Relaxed structures from a DFT study of the reaction Si-O + HF → Si-F + H-O of one molecule with one Si-O bond in amorphous SiO2

They can include metastable forms, forms that only their symmetry keeps from distorting, and reference structures, such as a clean host or a free molecule. Many lattices were held, and may come from another functional. Learned potentials proposed many of the starting structures, and made any amorphous part.

A cell of the film with the gas or its products, at a minimum along the reaction's path (1 F, 1 H, 72 O and 36 Si atoms), relaxed in r2SCAN+rVV10:
110
Lattice="11.7281 0.0129 -0.0083 0.0129 11.4017 0.174 -0.0083 0.174 11.5722" pbc="T T T"
O 2.477 0.495 0.241
Si 3.417 1.801 0.195
Si 11.497 8.746 0.168
Si 2.376 10.283 0.222
O 3.666 5.244 0.384
Si 5.273 5.345 0.484
O 0.809 9.927 0.466
O 8.825 6.384 0.813
O 7.812 11.126 0.874
O 11.365 3.244 0.973
O 3.229 9.448 1.329
O 10.9 7.984 1.485
O 5.857 9.385 1.519
O 3.858 2.429 1.631
Si 9.391 7.483 1.855
O 8.404 8.742 1.93
Si 7.339 9.944 1.877
O 5.524 5.593 2.067
Si 4.486 9.819 2.28
O 4.413 11.41 2.437
Si 0.059 3.655 2.474
O 1.601 3.276 2.721
Si 4.517 1.498 2.788
O 11.584 5.262 2.808
O 6.095 1.755 3.054
O 8.722 1.34 3.283
O 9.464 6.739 3.318
O 7.193 10.651 3.324
O 10.829 2.833 3.439
Si 4.946 5.52 3.593
Si 7.257 0.769 3.651
O 3.822 4.37 3.729
O 4.443 9.297 3.792
Si 2.7 3.229 3.915
O 3.543 1.83 4.041
Si 10.803 6.043 3.99
Si 9.441 2.515 4.14
O 8.342 3.716 4.173
O 4.22 6.823 4.197
H 8.049 7.489 4.198
F 7.239 7.913 4.436
O 6.248 5.282 4.502
O 11.527 7.275 4.769
Si 4.142 8.237 4.958
O 7.074 0.743 5.249
Si 7.32 4.381 5.25
O 10.486 4.966 5.169
O 1.82 3.355 5.264
O 2.648 8.565 5.519
O 9.777 2.051 5.645
O 9.627 8.759 5.947
O 6.482 3.228 6.006
Si 10.959 7.86 6.188
O 8.19 5.237 6.33
O 5.101 8.342 6.262
Si 6.72 1.711 6.486
Si 9.785 5.233 6.628
Si 2.105 3.655 6.812
O 9.417 11.078 6.847
O 2.319 5.262 6.906
O 0.436 8.626 6.929
Si 9.432 1.231 6.994
Si 2.048 8.764 7.006
O 5.375 1.16 7.14
O 10.376 6.65 7.106
O 7.221 9.553 7.125
Si 8.837 9.607 7.085
O 3.432 2.917 7.304
O 7.966 1.689 7.521
Si 5.833 8.847 7.609
O 10.143 4.132 7.736
O 2.424 10.177 7.7
O 0.893 3.198 7.764
O 2.734 7.628 7.969
O 10.568 1.574 8.082
Si 4.398 1.961 8.141
Si 2.278 6.116 8.269
Si 11.157 3.05 8.388
O 9.334 9.088 8.546
O 4.907 9.881 8.473
O 6.164 7.606 8.622
O 0.748 6.178 8.795
O 3.561 0.77 8.852
Si 3.481 10.553 8.883
O 5.319 2.91 9.096
O 3.122 5.342 9.417
O 7.92 6.084 9.947
O 11.21 3.223 9.984
Si 8.899 9.582 10.018
O 8.511 11.161 9.99
Si 6.844 7.307 10.063
Si 0.296 6.371 10.326
O 2.915 10.045 10.32
O 10.462 6.132 10.406
O 7.642 8.668 10.526
O 7.335 2.003 10.63
Si 5.899 2.715 10.605
O 0.593 7.873 10.827
O 2.704 3.164 10.915
Si 2.654 4.785 10.882
Si 9.055 5.7 11.03
O 10.167 9.452 10.993
Si 8.333 0.81 11.051
O 4.877 1.596 11.195
O 1.172 5.335 11.214
O 5.794 6.797 11.195
Si 10.348 3.052 11.345
O 9.725 1.557 11.447
O 5.898 4.13 11.429
O 9.117 4.123 11.355

A cell of the film after the reaction (1 F, 1 H, 72 O and 36 Si atoms), relaxed in r2SCAN+rVV10:
110
Lattice="11.7281 0.0129 -0.0083 0.0129 11.4017 0.174 -0.0083 0.174 11.5722" pbc="T T T"
O 9.665 1.543 0.054
O 9.145 4.134 0.097
O 2.59 0.493 0.224
Si 3.517 1.805 0.195
Si 2.386 10.291 0.228
O 3.649 5.314 0.281
Si 11.521 8.784 0.293
Si 5.247 5.408 0.432
O 0.806 10.014 0.509
O 7.458 0.181 0.7
O 8.634 6.669 0.897
O 11.419 3.285 1.143
O 8.486 9.248 1.35
O 3.214 9.447 1.35
O 5.843 9.485 1.406
O 3.951 2.416 1.641
O 10.797 8.158 1.628
Si 7.263 10.209 1.697
Si 9.201 7.871 1.832
O 5.432 5.593 2.038
Si 4.498 9.818 2.256
O 4.426 11.394 2.505
Si 0.235 3.482 2.654
Si 4.616 1.494 2.796
O 1.679 2.799 2.827
O 6.201 1.756 2.985
O 9.872 5.709 2.968
O 0.505 4.999 3.246
H 9.055 5.219 3.162
F 8.682 7.819 3.332
O 7.234 10.639 3.262
O 8.769 1.296 3.477
O 10.858 2.794 3.589
Si 4.871 5.489 3.571
Si 7.273 0.732 3.671
O 3.755 4.332 3.739
O 4.571 9.19 3.725
Si 2.76 3.085 4.013
O 3.76 1.805 4.137
O 8.362 3.785 4.088
Si 11.051 5.726 4.091
Si 9.436 2.548 4.248
O 4.142 6.77 4.223
O 6.231 5.312 4.433
O 11.333 7.215 4.67
Si 4.163 8.215 4.932
O 6.888 0.661 5.233
Si 7.307 4.408 5.183
O 1.853 3.202 5.344
O 10.648 4.825 5.399
O 2.699 8.668 5.47
O 9.568 2.254 5.829
O 6.483 3.221 5.881
O 9.597 8.872 5.915
Si 10.866 7.884 6.09
O 8.186 5.258 6.25
O 5.16 8.279 6.213
Si 6.519 1.7 6.409
Si 9.752 5.262 6.7
O 0.413 8.617 6.756
O 9.338 11.202 6.805
Si 1.861 3.616 6.892
O 1.933 5.238 6.934
Si 2.012 8.774 6.932
O 5.083 1.305 6.966
Si 9.202 1.315 7.101
O 10.284 6.731 7.077
O 7.209 9.565 7.114
Si 8.824 9.704 7.07
O 7.669 1.596 7.545
O 3.154 2.987 7.582
Si 5.838 8.818 7.586
O 0.588 3.124 7.745
O 2.361 10.149 7.717
O 2.666 7.581 7.845
O 9.959 4.289 7.959
Si 4.253 1.997 8.163
O 10.207 1.691 8.3
Si 2.094 6.139 8.263
O 4.862 9.836 8.417
Si 10.923 3.125 8.538
O 9.366 9.265 8.527
O 6.187 7.583 8.6
O 3.563 0.723 8.888
O 0.643 6.372 8.942
Si 3.449 10.512 8.88
O 5.27 2.934 9.027
O 2.994 5.327 9.342
O 7.959 6.13 10.039
Si 8.965 9.642 10.045
O 11.103 3.332 10.124
Si 6.872 7.352 10.058
O 8.605 11.222 10.183
O 2.898 10.002 10.326
O 7.42 2.214 10.422
O 7.656 8.74 10.424
Si 5.926 2.807 10.51
Si 0.304 6.421 10.517
O 10.465 6.28 10.68
Si 2.64 4.768 10.835
O 2.777 3.156 10.917
O 10.302 9.356 10.886
Si 8.298 1.017 11.068
O 4.981 1.654 11.165
O 1.151 5.241 11.227
Si 9.026 5.862 11.233
O 5.797 6.881 11.191
O 0.729 7.824 11.184
O 5.885 4.214 11.347
Si 10.329 3.194 11.548
